Relaxed crystal structures

Sc3C2 (R-3m), relaxed in r2SCAN+D4:
{"group": "R-3m", "cell": {"a": 3.352, "c": 25.632}, "sites": [["Sc", "3a", 0, 0, 0], ["Sc", "6c", 0, 0, 0.2367], ["C", "6c", 0, 0, 0.3899]]}

La3AlC3 (Pmma), relaxed in r2SCAN+D4:
{"group": "Pmma", "cell": {"a": 7.652, "b": 3.84, "c": 10.368}, "sites": [["La", "2e", 0.25, 0, 0.0387], ["La", "4j", 0.0103, 0.5, 0.3073], ["Al", "2e", 0.25, 0, 0.4856], ["C", "2e", 0.25, 0, 0.2911], ["C", "4j", 0.0057, 0.5, 0.9371]]}

La3AlC3 (Pnma), relaxed in r2SCAN+D4:
{"group": "Pnma", "cell": {"a": 11.701, "b": 3.722, "c": 11.807}, "sites": [["La", "4c", 0.2823, 0.25, 0.3125], ["La", "4c", 0.5881, 0.25, 0.3988], ["La", "4c", 0.3718, 0.25, 0.0183], ["Al", "4c", 0.5347, 0.25, 0.791], ["C", "4c", 0.5688, 0.25, 0.619], ["C", "4c", 0.7091, 0.25, 0.8571], ["C", "4c", 0.0356, 0.25, 0.3458]]}

La3C2 (R-3m), relaxed in r2SCAN+D4:
{"group": "R-3m", "cell": {"a": 3.805, "c": 30.749}, "sites": [["La", "3a", 0, 0, 0], ["La", "6c", 0, 0, 0.2354], ["C", "6c", 0, 0, 0.3908]]}

Th2CI3 (C2/m), relaxed in r2SCAN+D4:
{"group": "C2/m", "cell": {"a": 19.049, "b": 4.134, "c": 12.148, "beta": 121.87}, "sites": [["Th", "4i", 0.0733, 0, 0.4568], ["Th", "4i", 0.3723, 0, 0.2297], ["C", "4i", 0.0732, 0, 0.6533], ["I", "4i", 0.165, 0, 0.0145], ["I", "4i", 0.2704, 0, 0.3786], ["I", "4i", 0.4576, 0, 0.7774]]}

Y6C2N (C2/m), relaxed in LDA:
{"group": "C2/m", "cell": {"a": 15.619, "b": 3.499, "c": 7.155, "beta": 105.67}, "sites": [["Y", "4i", 0.1588, 0, 0.094], ["Y", "4i", 0.1721, 0, 0.5696], ["Y", "4i", 0.4944, 0, 0.7671], ["C", "4i", 0.3356, 0, 0.671], ["N", "2a", 0, 0, 0]]}

Y3ZnC3 (Pmma), relaxed in r2SCAN+D4:
{"group": "Pmma", "cell": {"a": 7.022, "b": 3.559, "c": 9.928}, "sites": [["Y", "2e", 0.25, 0, 0.0452], ["Y", "4j", 0.0105, 0.5, 0.3028], ["Zn", "2e", 0.25, 0, 0.496], ["C", "2e", 0.25, 0, 0.2896], ["C", "4j", 0.0083, 0.5, 0.9341]]}

Y3ZnC3 (P4/mmm), relaxed in r2SCAN+D4:
{"group": "P4/mmm", "cell": {"a": 3.603, "c": 8.952}, "sites": [["Y", "1a", 0, 0, 0], ["Y", "2h", 0.5, 0.5, 0.2705], ["Zn", "1b", 0, 0, 0.5], ["C", "1c", 0.5, 0.5, 0], ["C", "2g", 0, 0, 0.2872]]}

YCI (C2/m), relaxed in r2SCAN+D4:
{"group": "C2/m", "cell": {"a": 7.266, "b": 3.897, "c": 10.569, "beta": 93.63}, "sites": [["Y", "4i", 0.1457, 0, 0.1305], ["C", "4i", 0.4234, 0, 0.0305], ["I", "4i", 0.1739, 0, 0.6709]]}

Th2CI3 (Pbcn), relaxed in r2SCAN+D4:
{"group": "Pbcn", "cell": {"a": 13.877, "b": 10.447, "c": 5.954}, "sites": [["Th", "8d", 0.0896, 0.1265, 0.0098], ["C", "4c", 0, 0.9899, 0.25], ["I", "4c", 0, 0.634, 0.25], ["I", "8d", 0.2272, 0.8704, 0.0097]]}
